Relaxed point defects in HgCd2Te3 (Cc)

Each is one defect in a periodic cell, named by the atoms that it adds and removes. Nearby atoms may have rearranged, and its site needn't be the most stable one. Unless it was free, the lattice is the bulk crystal's, which may come from another functional.

One interstitial H atom (Cd16HHg8Te24, charge +1), loosely relaxed in r2SCAN+rVV10:
49
Lattice="-6.6579 -6.9147 7.5303 -6.6579 6.9147 7.5303 -9.311 -6.9147 -7.5294" pbc="T T T"
Hg -10.683 -8.058 -3.745
Te -11.976 -5.71 -2.894
Te -8.022 -3.522 -2.829
Hg -11.889 -5.506 -0.089
Cd -7.998 -3.469 0.015
Cd -11.978 -1.109 -0.03
Cd -3.967 -1.126 0.019
Te -13.304 -7.999 0.52
Te -9.303 -5.772 0.944
Te -13.342 -3.379 0.942
Te -5.332 -3.415 0.915
Te -1.324 -1.151 0.948
Te -9.318 -1.142 0.89
H -13.381 -7.982 2.204
Cd -17.339 -10.297 3.719
Cd -17.343 -5.776 3.73
Cd -5.344 -3.443 3.735
Hg -9.364 -1.12 3.712
Cd -13.275 1.127 3.748
Cd -5.338 1.179 3.719
Cd -9.33 -5.705 3.758
Cd -13.276 -3.412 3.759
Cd -9.333 3.419 3.774
Hg -13.339 -8.036 4.521
Te -6.672 -1.127 4.617
Te -10.587 -8.052 4.709
Te -18.676 -8.04 4.686
Te -14.692 -5.652 4.728
Te -6.673 -5.726 4.691
Te -18.65 -3.464 4.677
Te -10.644 -3.426 4.702
Te -14.654 -1.14 4.68
Te -10.654 1.155 4.731
Te -6.669 3.459 4.68
Cd -6.809 -1.106 7.411
Hg -6.713 -5.759 7.518
Cd -18.604 -3.565 7.49
Cd -10.647 -3.436 7.522
Cd -14.63 -1.139 7.485
Cd -6.68 3.479 7.49
Hg -14.678 -5.7 7.606
Hg -10.698 1.16 7.578
Te -11.976 -5.738 8.431
Te -7.984 -3.422 8.441
Te -20.001 -5.763 8.465
Te -15.995 -3.389 8.489
Te -11.994 -1.159 8.462
Te -7.998 1.193 8.452
Hg -12.054 -1.124 11.29

One interstitial H atom (Cd16HHg8Te24, charge -1), relaxed in r2SCAN+rVV10:
49
Lattice="-6.6579 -6.9147 7.5303 -6.6579 6.9147 7.5303 -9.311 -6.9147 -7.5294" pbc="T T T"
Cd -10.655 -3.517 -3.782
Hg -10.527 -8.065 -3.712
Te -11.985 -5.804 -2.841
Te -8.005 -3.542 -2.831
Cd -12.036 -10.399 -0.024
Hg -12.085 -5.73 -0.002
Cd -8.002 -3.415 0
Cd -11.932 -1.146 0.008
Hg -16.021 -12.67 0.085
Cd -15.992 -3.467 0.057
Cd -4.084 -1.149 0.144
Te -9.37 -5.733 0.806
Te -13.322 -8.083 0.952
Te -5.353 -3.512 0.978
Te -13.32 -3.411 0.977
Te -1.371 -1.166 0.968
Te -9.328 -1.184 1.061
Cd -8.997 -6.401 3.532
Cd -17.315 -5.711 3.728
Hg -13.512 -8.063 3.797
Cd -13.133 -3.483 3.817
Cd -5.36 -3.412 3.797
Cd -5.362 1.101 3.791
Cd -13.132 1.167 3.792
Hg -9.615 -1.161 4.015
Te -10.464 -3.741 4.617
Te -10.455 1.431 4.59
Te -18.498 -8.068 4.718
Te -14.673 -5.685 4.702
Te -18.639 -3.422 4.684
Te -14.489 -1.153 4.678
Te -6.754 -1.154 4.698
Te -6.54 -5.754 4.786
Te -6.53 3.45 4.78
Te -10.892 -8.067 4.876
Cd -10.685 -3.447 7.404
Hg -10.728 1.118 7.359
Cd -14.655 -1.144 7.52
Cd -6.656 -1.136 7.511
Hg -14.694 -5.852 7.55
Te -16.015 -3.483 8.335
Te -8.039 1.143 8.448
Te -19.967 -5.785 8.489
Te -12.012 -5.702 8.503
Te -8.033 -3.422 8.463
Te -11.968 -1.162 8.468
H -14.817 -1.129 10.45
Cd -15.642 -2.802 11.058
Hg -11.866 -1.143 11.362

One interstitial H atom (Cd16HHg8Te24, atomic moments summing to 0.6 μB), loosely relaxed in r2SCAN+rVV10:
49
Lattice="-6.6579 -6.9147 7.5303 -6.6579 6.9147 7.5303 -9.311 -6.9147 -7.5294" pbc="T T T"
Hg -10.628 -8.039 -3.744
Te -11.968 -5.707 -2.917
Te -8.059 -3.513 -2.749
Hg -11.916 -5.569 -0.098
Cd -11.996 -1.108 -0.01
Cd -8.022 -3.465 0.059
Cd -3.97 -1.117 0.072
Te -13.324 -8.019 0.323
Te -5.344 -3.414 0.941
Te -9.337 -1.126 0.909
Te -9.334 -5.766 0.993
Te -13.325 -3.399 0.959
Te -1.299 -1.141 0.955
H -13.277 -8.044 2.222
Cd -17.318 -10.306 3.729
Cd -17.307 -5.778 3.728
Hg -9.403 -1.132 3.728
Cd -5.34 1.162 3.746
Cd -9.332 -5.746 3.817
Cd -13.332 -3.467 3.791
Cd -5.328 -3.424 3.759
Cd -13.328 1.186 3.778
Cd -9.322 3.477 3.819
Hg -13.311 -8.075 4.04
Te -18.617 -3.467 4.622
Te -6.716 -1.13 4.607
Te -18.66 -8.038 4.698
Te -6.65 -5.719 4.691
Te -10.671 -3.448 4.709
Te -14.618 -1.136 4.705
Te -10.669 1.184 4.707
Te -6.645 3.458 4.695
Te -10.562 -8.05 4.807
Te -14.699 -5.705 4.768
Cd -18.596 -3.534 7.433
Cd -6.811 -1.111 7.409
Hg -6.683 -5.746 7.518
Cd -10.668 -3.445 7.531
Cd -14.653 -1.117 7.516
Hg -10.706 1.182 7.542
Cd -6.66 3.478 7.508
Hg -14.71 -5.675 7.592
Te -7.995 -3.421 8.441
Te -8.007 1.191 8.44
Te -19.979 -5.732 8.479
Te -12.004 -5.735 8.462
Te -16.014 -3.367 8.526
Te -11.994 -1.144 8.463
Hg -12.025 -1.126 11.295

One interstitial Ag atom (AgCd16Hg8Te24, charge +1), relaxed in r2SCAN+rVV10:
49
Lattice="-6.6579 -6.9147 7.5303 -6.6579 6.9147 7.5303 -9.311 -6.9147 -7.5294" pbc="T T T"
Hg -10.685 -8.096 -3.703
Te -11.978 -5.735 -2.87
Te -8.004 -3.471 -2.829
Hg -12.365 -5.748 -0.101
Cd -11.966 -10.346 -0.023
Cd -8.02 -3.465 -0.015
Cd -11.956 -1.135 -0.027
Cd -3.984 -1.019 -0.048
Hg -16.014 -12.658 0.351
Te -9.486 -5.747 0.882
Te -5.299 -3.398 0.903
Te -9.314 -1.161 0.94
Te -13.33 -8.108 0.985
Te -13.337 -3.374 0.966
Te -1.37 -1.189 0.969
Ag -6.844 -5.672 1.959
Cd -17.303 -5.753 3.735
Cd -13.334 1.161 3.742
Cd -5.334 1.161 3.745
Cd -17.325 -10.316 3.782
Hg -13.356 -8.051 3.848
Cd -9.355 -5.75 3.763
Cd -13.317 -3.431 3.795
Cd -5.351 -3.44 3.773
Hg -9.343 -1.118 3.773
Te -10.652 -8.062 4.682
Te -18.649 -8.024 4.695
Te -14.657 -5.724 4.694
Te -18.662 -3.487 4.695
Te -10.651 -3.438 4.692
Te -14.651 -1.127 4.698
Te -6.661 -1.133 4.681
Te -10.676 1.179 4.68
Te -6.678 3.444 4.698
Te -6.691 -5.721 4.849
Hg -14.738 -5.745 7.518
Cd -10.673 -3.497 7.499
Cd -14.677 -1.107 7.51
Cd -6.646 -1.132 7.495
Hg -10.619 1.152 7.491
Cd -6.666 3.471 7.512
Te -19.934 -5.745 8.454
Te -12.046 -5.733 8.461
Te -15.979 -3.41 8.466
Te -8.035 -3.376 8.485
Te -11.983 -1.15 8.485
Te -7.971 1.162 8.451
Cd -15.99 -3.45 11.282
Hg -12.038 -1.132 11.398

One interstitial Ag atom (AgCd16Hg8Te24, charge -1), relaxed in r2SCAN+rVV10:
49
Lattice="-6.6579 -6.9147 7.5303 -6.6579 6.9147 7.5303 -9.311 -6.9147 -7.5294" pbc="T T T"
Hg -10.636 -8.103 -3.777
Te -11.935 -5.75 -2.875
Te -7.979 -3.478 -2.803
Hg -12.003 -5.774 -0.089
Hg -15.97 -12.665 0.034
Cd -7.976 -3.433 0.026
Cd -11.971 -1.133 -0.01
Cd -4 -1.132 0.063
Te -13.355 -8.125 0.846
Te -13.341 -3.405 0.923
Te -1.326 -1.152 0.931
Te -9.322 -1.144 0.919
Te -9.279 -5.749 0.969
Te -5.32 -3.444 0.955
Ag -11.948 -5.759 2.827
Hg -13.305 -8.14 3.739
Cd -17.285 -5.776 3.746
Hg -9.306 -1.182 3.747
Cd -17.288 -10.336 3.758
Cd -9.177 -5.803 3.83
Cd -13.387 -3.369 3.784
Cd -5.302 -3.434 3.767
Cd -5.317 1.144 3.803
Cd -13.274 1.174 3.762
Cd -9.308 3.437 3.783
Te -18.617 -8.058 4.706
Te -14.629 -5.754 4.701
Te -6.556 -5.764 4.726
Te -18.612 -3.492 4.691
Te -10.658 -3.506 4.695
Te -6.64 -1.16 4.71
Te -10.632 1.138 4.697
Te -6.649 3.438 4.714
Te -10.583 -8.089 4.779
Te -14.637 -1.085 4.75
Hg -14.665 -5.732 7.539
Cd -18.631 -3.485 7.506
Cd -10.684 -3.492 7.528
Cd -6.716 -1.172 7.513
Hg -10.659 1.166 7.524
Cd -6.691 3.458 7.528
Cd -14.639 -1.154 7.573
Te -11.964 -1.162 8.439
Te -19.949 -5.764 8.487
Te -11.998 -5.764 8.514
Te -8.027 -3.457 8.471
Te -15.998 -3.423 8.499
Te -7.986 1.147 8.464
Hg -11.967 -1.195 11.262

One interstitial Zn atom (Cd32Hg16Te48Zn, charge +2), relaxed in r2SCAN+rVV10:
97
Lattice="-7.9844 -13.8294 0.0004 -7.9844 13.8294 0.0004 5.3313 0 -15.0601" pbc="T T T"
Cd 1.304 3.443 -15.051
Cd -2.62 10.339 -15.056
Hg -6.613 -5.79 -15.043
Hg 1.363 -5.746 -15.046
Cd -2.658 -3.463 -15.031
Cd -6.644 -1.203 -15.034
Cd 1.283 -1.147 -15.042
Hg -2.662 1.159 -15.034
Cd -6.629 3.507 -15.044
Cd -2.675 5.764 -15.023
Hg -2.656 -12.679 -14.652
Te -4.012 -10.316 -14.133
Te 0.012 -8.052 -14.106
Te -3.973 -5.767 -14.082
Te -7.971 -3.479 -14.102
Te 0 -3.459 -14.102
Te -3.986 -1.156 -14.115
Te 3.967 -1.209 -14.149
Te -7.916 1.155 -14.138
Te -0.001 1.154 -14.093
Te -3.989 3.46 -14.087
Te 0 5.755 -14.123
Te -3.977 8.073 -14.082
Cd -3.961 -10.362 -11.311
Cd -4.01 -5.797 -11.268
Cd -7.998 -3.455 -11.287
Cd -0.003 -3.47 -11.296
Hg -3.969 -1.242 -11.308
Cd -7.923 1.157 -11.314
Cd -0.034 1.16 -11.281
Cd -3.981 3.499 -11.275
Hg -7.988 5.751 -11.287
Hg 0.009 5.787 -11.318
Cd -4.015 8.099 -11.268
Hg -3.93 12.65 -11.321
Te 2.662 1.145 -10.456
Te -1.339 -5.767 -10.363
Te -1.318 -1.158 -10.359
Te -5.257 1.135 -10.39
Te -9.298 3.429 -10.356
Te -1.323 3.471 -10.359
Te -1.343 8.075 -10.36
Te -5.33 -8.104 -10.32
Te -5.343 -3.492 -10.342
Te -9.278 -1.13 -10.347
Te -5.325 5.778 -10.341
Te -5.339 10.404 -10.328
Hg -5.079 -12.71 -7.7
Hg -5.71 1.143 -7.66
Hg -1.348 -5.814 -7.561
Hg -9.326 -5.738 -7.555
Cd -1.35 -1.252 -7.576
Cd -1.362 3.537 -7.574
Cd -5.319 -8.006 -7.52
Cd -5.293 -3.498 -7.54
Cd -9.27 -1.186 -7.531
Cd -9.265 3.485 -7.546
Cd -5.304 5.808 -7.54
Cd -5.306 10.308 -7.53
Te -6.663 -10.487 -6.556
Te -2.679 -8.105 -6.567
Te -6.675 -5.761 -6.553
Te -2.658 -3.498 -6.568
Te -10.66 -3.433 -6.566
Te -2.604 1.142 -6.555
Te -10.533 1.152 -6.564
Te -2.663 5.792 -6.569
Te -6.68 8.072 -6.558
Te -6.629 -1.216 -6.534
Te 1.328 -1.057 -6.535
Te -6.626 3.514 -6.543
Zn -0.076 1.125 -5.562
Cd -10.617 -3.492 -3.752
Cd -2.697 -3.466 -3.76
Cd -10.652 1.189 -3.756
Hg -2.66 5.791 -3.753
Cd -6.612 -10.302 -3.683
Cd -6.647 -5.745 -3.735
Hg -6.671 -1.138 -3.697
Cd -2.76 1.157 -3.681
Cd -6.655 3.435 -3.72
Hg -10.603 5.79 -3.74
Cd -6.647 8.033 -3.744
Hg -6.535 12.503 -3.602
Te 0.011 1.128 -2.869
Te -7.993 -8.041 -2.809
Te -3.992 -5.764 -2.807
Te -7.981 -3.462 -2.79
Te -11.881 -1.153 -2.789
Te -4.002 -1.174 -2.794
Te -8.001 1.159 -2.799
Te -11.953 3.476 -2.798
Te -3.999 3.487 -2.801
Te -7.964 5.747 -2.784
Te -3.998 8.078 -2.805
Te -8.028 10.309 -2.806
Cd -7.957 -8.036 0.001

One interstitial Zn atom (Cd32Hg16Te48Zn), relaxed in r2SCAN+rVV10:
97
Lattice="-7.9844 -13.8294 0.0004 -7.9844 13.8294 0.0004 5.3313 0 -15.0601" pbc="T T T"
Hg -2.624 -12.717 -15.056
Cd -2.655 10.359 -15.051
Cd -2.664 -8.069 -15.019
Hg -6.635 -5.771 -15.027
Cd -2.65 -3.448 -15.049
Cd -6.651 -1.138 -15.043
Cd 1.319 -1.142 -15.04
Cd 1.335 3.457 -14.999
Cd -2.672 5.753 -15.036
Te -3.976 -10.389 -14.128
Te 0.006 -8.075 -14.118
Te -3.976 -5.751 -14.097
Te 0.011 -3.464 -14.124
Te -7.978 -3.445 -14.118
Te 3.988 -1.172 -14.12
Te -3.985 -1.15 -14.115
Te -7.959 1.168 -14.097
Te 0.003 1.157 -14.074
Te -3.992 3.457 -14.101
Te -0.006 5.76 -14.101
Te -3.984 8.061 -14.092
Cd -3.971 -10.374 -11.32
Cd -3.992 -5.737 -11.281
Cd 0.018 -3.477 -11.312
Cd -7.964 -3.435 -11.305
Hg -3.972 -1.143 -11.291
Cd -7.998 1.169 -11.286
Cd -0.016 1.168 -11.25
Cd -3.969 3.463 -11.287
Hg 0.013 5.748 -11.277
Hg -7.97 5.755 -11.302
Cd -4.007 8.064 -11.27
Hg -3.972 12.655 -11.303
Te -5.298 -8.065 -10.376
Te -1.325 -5.764 -10.36
Te -1.308 -1.169 -10.357
Te -5.327 1.168 -10.389
Te 2.676 1.153 -10.398
Te -1.321 8.083 -10.394
Te -5.318 -3.448 -10.332
Te -9.302 -1.144 -10.339
Te -9.314 3.46 -10.34
Te -1.334 3.461 -10.301
Te -5.315 5.75 -10.344
Te -5.324 10.367 -10.33
Hg -5.24 -12.695 -7.591
Cd -5.289 -8.048 -7.568
Hg -9.311 -5.703 -7.588
Hg -5.334 1.117 -7.581
Hg -1.303 -5.768 -7.534
Cd -5.323 -3.483 -7.51
Cd -1.329 -1.199 -7.546
Cd -9.319 -1.148 -7.519
Cd -1.301 3.441 -7.475
Cd -9.271 3.466 -7.524
Cd -5.332 5.756 -7.53
Cd -5.348 10.416 -7.508
Te -6.552 -10.377 -6.647
Te -2.643 -8.073 -6.602
Te -6.658 -5.784 -6.581
Te -2.661 -3.474 -6.576
Te -10.662 -3.435 -6.582
Te -6.657 -1.172 -6.589
Te 1.326 -1.115 -6.58
Te -2.692 1.083 -6.63
Te -10.601 1.166 -6.567
Te -6.628 3.447 -6.581
Te -2.67 5.826 -6.623
Te -6.632 8.072 -6.579
Zn -1.372 3.518 -4.67
Cd -6.686 -10.374 -3.792
Cd -6.638 -5.724 -3.759
Cd -10.608 -3.463 -3.768
Cd -2.653 -3.436 -3.758
Hg -6.639 -1.114 -3.77
Cd -2.676 1.174 -3.77
Cd -6.69 3.456 -3.767
Hg -10.662 5.751 -3.782
Cd -6.687 8.032 -3.767
Cd -10.683 1.178 -3.749
Hg -2.701 5.843 -3.736
Hg -6.606 12.629 -3.741
Te -7.961 -8 -2.766
Te -3.981 -5.752 -2.833
Te -7.966 -3.437 -2.809
Te -11.938 -1.161 -2.804
Te -3.984 -1.13 -2.802
Te 0.026 1.092 -2.798
Te -8.012 1.164 -2.82
Te -12.021 3.466 -2.816
Te -4.064 3.477 -2.755
Te -8.006 5.75 -2.797
Te -4.024 8.111 -2.801
Te -7.986 10.342 -2.811
Hg -3.983 -5.78 -0.014
Hg -7.974 1.158 0.001
Cd -11.973 3.466 -0.002

One interstitial Na atom (Cd32Hg16NaTe48, charge +1), relaxed in r2SCAN+rVV10:
97
Lattice="-7.9844 -13.8294 0.0004 -7.9844 13.8294 0.0004 5.3313 0 -15.0601" pbc="T T T"
Cd -6.651 3.466 -15.052
Hg -2.67 -12.672 -14.974
Cd -2.665 -8.056 -15.044
Hg -6.642 -5.761 -15.044
Hg 1.344 -5.769 -15.042
Cd -2.651 -3.463 -14.992
Cd -6.677 -1.154 -15.048
Hg -2.628 1.163 -15.038
Cd -2.664 5.781 -15.009
Cd -2.652 10.37 -15.047
Te -3.995 -1.147 -14.153
Te -4.004 -10.351 -14.104
Te -0.002 -8.069 -14.118
Te -3.99 -5.765 -14.08
Te -7.983 -3.455 -14.104
Te 0.013 -3.445 -14.108
Te 3.985 -1.163 -14.113
Te -7.971 1.161 -14.104
Te 0.022 1.158 -14.099
Te -3.988 3.467 -14.125
Te 0.006 5.754 -14.122
Te -3.988 8.083 -14.08
Cd -3.985 -10.366 -11.284
Cd -4.007 -5.763 -11.262
Cd -7.987 -3.457 -11.29
Cd 0.01 -3.449 -11.289
Hg -3.926 -1.24 -11.34
Cd -8.047 1.159 -11.292
Cd -0.005 1.162 -11.279
Cd -3.962 3.508 -11.311
Hg -7.979 5.769 -11.298
Hg 0.017 5.756 -11.297
Cd -4.009 8.071 -11.262
Hg -3.991 12.674 -11.287
Te -5.315 1.141 -10.534
Te -1.331 -5.75 -10.365
Te 2.663 1.16 -10.362
Te -1.331 8.065 -10.369
Te -5.317 -8.071 -10.333
Te -5.334 -3.458 -10.329
Te -9.312 -1.158 -10.332
Te -1.312 -1.147 -10.323
Te -9.316 3.467 -10.327
Te -1.33 3.455 -10.329
Te -5.326 5.761 -10.324
Te -5.326 10.373 -10.332
Hg -5.327 1.134 -7.805
Hg -9.303 -5.754 -7.554
Hg -5.318 -12.668 -7.545
Cd -5.339 -8.069 -7.52
Hg -1.312 -5.763 -7.55
Cd -5.309 -3.445 -7.512
Cd -1.353 -1.155 -7.5
Cd -9.334 -1.149 -7.516
Cd -9.312 3.455 -7.507
Cd -1.332 3.462 -7.511
Cd -5.334 5.75 -7.505
Cd -5.324 10.372 -7.52
Te -6.66 -10.37 -6.573
Te -2.665 -8.063 -6.606
Te -6.648 -5.752 -6.587
Te -10.648 -3.456 -6.582
Te -2.659 -3.461 -6.573
Te -6.659 -1.143 -6.572
Te 1.324 -1.147 -6.603
Te -10.646 1.156 -6.574
Te -2.686 1.158 -6.556
Te -6.647 3.433 -6.551
Te -2.663 5.769 -6.602
Te -6.646 8.065 -6.575
Na -5.345 1.107 -4.736
Cd -6.627 -10.346 -3.762
Cd -6.641 -5.816 -3.783
Cd -10.702 -3.475 -3.774
Cd -2.664 -3.445 -3.761
Cd -10.639 1.161 -3.762
Hg -10.713 5.784 -3.799
Hg -2.657 5.767 -3.791
Cd -6.656 8.118 -3.765
Hg -6.602 12.641 -3.797
Hg -6.781 -1.355 -3.665
Cd -2.443 1.161 -3.685
Cd -6.761 3.645 -3.674
Te -7.993 -8.082 -2.802
Te -4.007 -5.732 -2.809
Te -8.063 -3.596 -2.758
Te -11.946 -1.147 -2.804
Te -4 -1.123 -2.83
Te -7.966 1.164 -2.827
Te 0.136 1.15 -2.755
Te -4.01 3.432 -2.844
Te -11.962 3.459 -2.808
Te -8.062 5.885 -2.767
Te -4.009 8.05 -2.812
Te -7.997 10.396 -2.804
Cd -4.005 -1.144 0
Cd -3.999 3.456 -0.014

One interstitial Al atom (AlCd16Hg8Te24, charge +3), relaxed in r2SCAN+rVV10:
49
Lattice="-6.6579 -6.9147 7.5303 -6.6579 6.9147 7.5303 -9.311 -6.9147 -7.5294" pbc="T T T"
Hg -10.67 -8.107 -3.683
Te -11.903 -5.733 -2.835
Te -7.989 -3.476 -2.848
Hg -12.476 -5.762 -0.134
Cd -8.052 -3.323 -0.08
Cd -11.967 -10.34 0.009
Cd -15.899 -8.033 0.014
Cd -15.899 -3.44 0.011
Cd -11.967 -1.128 0.011
Cd -3.969 -0.964 -0.003
Hg -16.051 -12.663 0.585
Te -13.285 -8.103 1.039
Te -9.166 -5.755 1.03
Te -5.362 -3.568 0.992
Te -13.274 -3.388 1.006
Te -1.374 -1.232 0.986
Te -9.339 -1.125 0.995
Al -6.661 -5.766 1.934
Cd -13.338 1.16 3.726
Cd -17.302 -10.304 3.798
Cd -17.299 -5.72 3.77
Cd -13.324 -3.453 3.825
Hg -9.312 -1.118 3.811
Cd -5.25 1.147 3.81
Hg -13.395 -8.023 3.886
Cd -9.488 -5.761 3.931
Cd -5.294 -3.315 3.89
Te -6.66 -5.76 4.591
Te -10.679 1.189 4.62
Te -18.574 -8.011 4.741
Te -14.667 -5.717 4.733
Te -18.631 -3.47 4.744
Te -14.637 -1.128 4.659
Te -6.667 -1.082 4.745
Te -6.685 3.384 4.739
Te -10.703 -8.121 4.759
Te -10.677 -3.382 4.756
Cd -14.672 -1.247 7.423
Hg -10.402 1.167 7.352
Hg -14.769 -5.743 7.525
Cd -10.646 -3.608 7.534
Te -19.958 -5.736 8.441
Te -12.092 -5.751 8.538
Te -15.993 -3.429 8.503
Te -8.036 -3.341 8.496
Te -11.997 -1.011 8.53
Te -7.898 1.179 8.504
Cd -15.971 -3.429 11.302
Hg -11.896 -1.333 11.501

One interstitial Al atom (AlCd16Hg8Te24, charge +1), relaxed in r2SCAN+rVV10:
49
Lattice="-6.6579 -6.9147 7.5303 -6.6579 6.9147 7.5303 -9.311 -6.9147 -7.5294" pbc="T T T"
Hg -10.782 -8.063 -3.799
Te -12.004 -5.74 -2.835
Te -8.007 -3.499 -2.826
Cd -12.019 -10.36 -0.034
Hg -12.064 -5.786 -0.009
Cd -8.015 -3.471 -0.007
Cd -11.978 -1.146 0.048
Cd -4.034 -1.142 -0.04
Hg -16.019 -12.665 0.103
Te -9.362 -5.772 0.903
Te -13.324 -3.452 0.905
Te -5.359 -3.427 0.928
Te -9.319 -1.168 0.948
Te -1.382 -1.167 0.904
Te -13.337 -8.088 0.95
Cd -17.294 -10.417 3.715
Cd -17.282 -5.719 3.709
Cd -13.335 -3.471 3.716
Cd -5.342 -3.453 3.742
Cd -5.335 1.125 3.729
Cd -13.328 1.162 3.716
Hg -13.422 -8.072 3.793
Cd -9.411 -5.676 3.795
Hg -9.322 -1.144 3.762
Cd -9.406 3.366 3.787
Te -14.694 -1.153 4.552
Te -18.467 -8.063 4.748
Te -10.71 -8.071 4.675
Te -14.656 -5.731 4.705
Te -6.668 -5.741 4.748
Te -18.659 -3.483 4.686
Te -10.706 -3.407 4.725
Te -6.665 -1.158 4.69
Te -10.703 1.106 4.737
Te -6.655 3.429 4.713
Cd -14.681 -1.142 7.31
Hg -14.687 -5.772 7.535
Cd -6.662 -1.141 7.504
Cd -10.704 -3.459 7.552
Hg -10.706 1.173 7.587
Cd -6.685 3.454 7.557
Te -19.97 -5.751 8.435
Te -12.008 -5.769 8.449
Te -16.003 -3.442 8.43
Te -8.033 -3.416 8.442
Te -8.01 1.144 8.437
Te -12.025 -1.151 8.521
Al -14.527 -1.141 10.347
Hg -11.79 -1.137 11.525

One interstitial Al atom (AlCd32Hg16Te48, charge +2, atomic moments summing to 0.5 μB), relaxed in r2SCAN+rVV10:
97
Lattice="-7.9844 -13.8294 0.0004 -7.9844 13.8294 0.0004 5.3313 0 -15.0601" pbc="T T T"
Cd -2.64 -8.031 -15.027
Hg -6.632 -5.78 -15.03
Hg 1.348 -5.76 -15.035
Cd -2.659 -3.468 -15.017
Cd -6.653 -1.192 -15.019
Cd 1.275 -1.157 -15.03
Hg -2.669 1.155 -15.03
Cd 1.294 3.448 -15.025
Cd -6.636 3.493 -15.032
Cd -2.675 5.761 -15.012
Cd -2.632 10.324 -15.022
Hg -2.663 -12.693 -14.731
Te -4.012 -10.33 -14.133
Te 0.005 -8.062 -14.099
Te -3.988 -5.762 -14.071
Te -7.979 -3.473 -14.089
Te -0.003 -3.468 -14.088
Te -3.991 -1.16 -14.109
Te 3.962 -1.213 -14.142
Te -0.01 1.15 -14.086
Te -7.93 1.154 -14.116
Te -3.993 3.459 -14.081
Te -0.006 5.762 -14.103
Te -3.992 8.06 -14.07
Cd -3.961 -10.365 -11.314
Cd -4.011 -5.794 -11.259
Cd -7.996 -3.451 -11.276
Cd -0.005 -3.476 -11.28
Hg -4.01 -1.223 -11.301
Cd -7.943 1.157 -11.291
Cd -0.045 1.151 -11.27
Cd -3.987 3.49 -11.271
Hg -7.981 5.748 -11.28
Hg 0.001 5.796 -11.295
Cd -4.021 8.083 -11.259
Hg -3.938 12.638 -11.317
Te 2.657 1.142 -10.465
Te -1.339 -5.775 -10.359
Te -1.339 -1.168 -10.366
Te -5.272 1.142 -10.37
Te -1.327 3.47 -10.351
Te -1.349 8.081 -10.354
Te -5.329 -8.105 -10.327
Te -5.345 -3.495 -10.329
Te -9.288 -1.135 -10.336
Te -9.305 3.437 -10.344
Te -5.327 5.771 -10.326
Te -5.339 10.392 -10.323
Hg -5.088 -12.712 -7.712
Hg -1.353 -5.827 -7.562
Hg -9.328 -5.737 -7.554
Cd -1.393 -1.294 -7.591
Hg -5.591 1.144 -7.6
Cd -1.397 3.574 -7.571
Cd -5.282 -8.012 -7.533
Cd -5.329 -3.528 -7.527
Cd -9.269 -1.172 -7.522
Cd -9.265 3.462 -7.535
Cd -5.344 5.822 -7.525
Cd -5.269 10.294 -7.528
Te -2.659 -8.114 -6.553
Te -2.688 -3.528 -6.56
Te -2.697 5.813 -6.558
Te -6.682 -10.464 -6.533
Te -6.684 -5.797 -6.549
Te -10.635 -3.435 -6.55
Te -6.624 -1.218 -6.54
Te 1.303 -1.093 -6.547
Te -10.553 1.148 -6.544
Te -2.599 1.138 -6.528
Te -6.628 3.508 -6.535
Te -6.694 8.091 -6.548
Al -0.002 1.122 -5.586
Cd -2.706 -3.464 -3.757
Cd -6.648 -5.743 -3.735
Cd -10.626 -3.492 -3.738
Hg -6.708 -1.147 -3.709
Cd -10.672 1.177 -3.734
Cd -6.68 3.444 -3.715
Hg -10.622 5.795 -3.731
Hg -2.675 5.786 -3.745
Cd -6.649 8.02 -3.736
Cd -6.626 -10.26 -3.635
Cd -2.797 1.16 -3.63
Hg -6.556 12.445 -3.606
Te -0.002 1.129 -2.861
Te -8.014 -8.014 -2.779
Te -4.002 -5.763 -2.796
Te -7.989 -3.471 -2.777
Te -11.907 -1.162 -2.778
Te -4.031 -1.185 -2.785
Te -8.014 1.158 -2.794
Te -11.96 3.474 -2.786
Te -4.027 3.499 -2.78
Te -7.982 5.748 -2.771
Te -4.007 8.078 -2.793
Te -8.051 10.274 -2.776

One interstitial Cl atom (Cd16ClHg8Te24, charge -1), relaxed in r2SCAN+rVV10:
49
Lattice="-6.6579 -6.9147 7.5303 -6.6579 6.9147 7.5303 -9.311 -6.9147 -7.5294" pbc="T T T"
Hg -10.578 -8.067 -3.767
Cd -10.653 -3.478 -3.749
Te -11.973 -5.788 -2.868
Te -7.984 -3.499 -2.87
Cd -12.049 -10.416 -0.061
Cd -7.965 -3.424 -0.061
Cd -15.945 -8.057 -0.004
Hg -12.067 -5.712 -0.038
Cd -11.922 -1.145 0.03
Hg -15.975 -12.67 0.067
Cd -15.963 -3.457 0.061
Cd -4.077 -1.143 0.087
Te -9.4 -5.636 0.807
Te -13.288 -8.075 0.916
Te -1.365 -1.157 0.937
Te -5.333 -3.497 0.958
Te -13.309 -3.403 0.978
Te -9.274 -1.174 0.974
Cd -9.284 -5.874 3.697
Hg -13.385 -8.068 3.763
Cd -17.31 -5.754 3.771
Cd -13.264 -3.434 3.797
Cd -5.332 -3.439 3.777
Hg -9.392 -1.148 3.83
Cd -13.255 1.124 3.79
Cd -5.33 1.117 3.773
Te -18.551 -8.071 4.747
Te -14.643 -5.729 4.658
Te -10.598 -3.536 4.677
Te -18.63 -3.442 4.659
Te -6.677 -1.158 4.708
Te -10.59 1.237 4.673
Te -10.799 -8.067 4.827
Te -6.584 -5.699 4.798
Te -14.589 -1.15 4.751
Te -6.584 3.375 4.804
Hg -14.665 -5.806 7.485
Cd -10.595 -3.468 7.489
Hg -10.625 1.133 7.497
Cd -14.664 -1.142 7.614
Te -16.064 -3.562 8.338
Te -11.86 -1.173 8.428
Te -19.953 -5.794 8.503
Te -12.001 -5.712 8.486
Te -7.963 -3.43 8.495
Te -7.96 1.146 8.486
Cl -14.7 -1.149 10.322
Cd -15.931 -3.341 11.227
Hg -11.934 -1.164 11.369
